Relaxed crystal structures

Be2GeSiAs4 (I-4), relaxed in HSE06:
{"group": "I-4", "cell": {"a": 5.361, "c": 10.731}, "sites": [["Be", "2a", 0, 0, 0], ["Be", "2c", 0, 0.5, 0.25], ["Si", "2b", 0, 0, 0.5], ["Ge", "2d", 0, 0.5, 0.75], ["As", "8g", 0.2269, 0.2559, 0.1228]]}

GeSi (P63mc), relaxed in HSE06:
{"group": "P6_3mc", "cell": {"a": 3.912, "c": 6.451}, "sites": [["Si", "2b", "1/3", "2/3", 0], ["Ge", "2b", "1/3", "2/3", 0.3744]]}

GeSi (P63mc), relaxed in HSE06:
{"group": "P6_3mc", "cell": {"a": 3.919, "c": 12.85}, "sites": [["Si", "2a", 0, 0, 0], ["Si", "2b", "1/3", "2/3", 0.2492], ["Ge", "2a", 0, 0, 0.1866], ["Ge", "2b", "1/3", "2/3", 0.4375]]}

GeSi8 (P21/m), relaxed in HSE06:
{"group": "P2_1/m", "cell": {"a": 6.625, "b": 3.861, "c": 14.864, "beta": 98.57}, "sites": [["Ge", "2e", 0.1141, 0.25, -0.0021], ["Si", "2e", 0.2938, 0.25, 0.1501], ["Si", "2e", 0.8096, 0.75, 0.1556], ["Si", "2e", 0.9884, 0.25, 0.2138], ["Si", "2e", 0.4817, 0.75, 0.1985], ["Si", "2e", 0.0417, 0.25, 0.3725], ["Si", "2e", 0.5377, 0.75, 0.3607], ["Si", "2e", 0.7174, 0.25, 0.418], ["Si", "2e", 0.2292, 0.75, 0.4218]]}

Ge13Si4 (Fd-3m), relaxed in HSE06:
{"group": "Fd-3m", "origin": 2, "cell": {"a": 15.13}, "sites": [["Ge", "8a", 0.125, 0.125, 0.125], ["Si", "32e", 0.2164, 0.2164, 0.2164], ["Ge", "96g", 0.1828, 0.1828, 0.3682]]}

GeSi (P21), relaxed in HSE06:
{"group": "P2_1", "cell": {"a": 11.107, "b": 5.553, "c": 11.107, "beta": 90.03}, "sites": [["Ge", "2a", 0.0021, 0.0004, 0.1269], ["Ge", "2a", 0.0023, 0.4895, 0.377], ["Ge", "2a", 0.1262, 0.2491, 0.7468], ["Ge", "2a", 0.1287, 0.741, 0.003], ["Ge", "2a", 0.2503, 0.9897, 0.373], ["Ge", "2a", 0.2541, 0.0002, 0.8769], ["Ge", "2a", 0.3765, 0.2494, 0.5008], ["Ge", "2a", 0.3785, 0.7413, 0.7491], ["Si", "2a", 0.1265, 0.7412, 0.5008], ["Si", "2a", 0.1288, 0.2484, 0.2493], ["Si", "2a", 0.2502, 0.5001, 0.623], ["Si", "2a", 0.2544, 0.4897, 0.1271], ["Si", "2a", 0.3767, 0.741, 0.2472], ["Si", "2a", 0.3786, 0.2481, 0.003], ["Si", "2a", 0.4983, 0.4999, 0.3731], ["Si", "2a", 0.4982, 0.99, 0.123]]}

GeSi (R-3m), relaxed in HSE06:
{"group": "R-3m", "cell": {"a": 3.928, "c": 19.215}, "sites": [["Si", "6c", 0, 0, 0.0611], ["Ge", "6c", 0, 0, 0.4359]]}
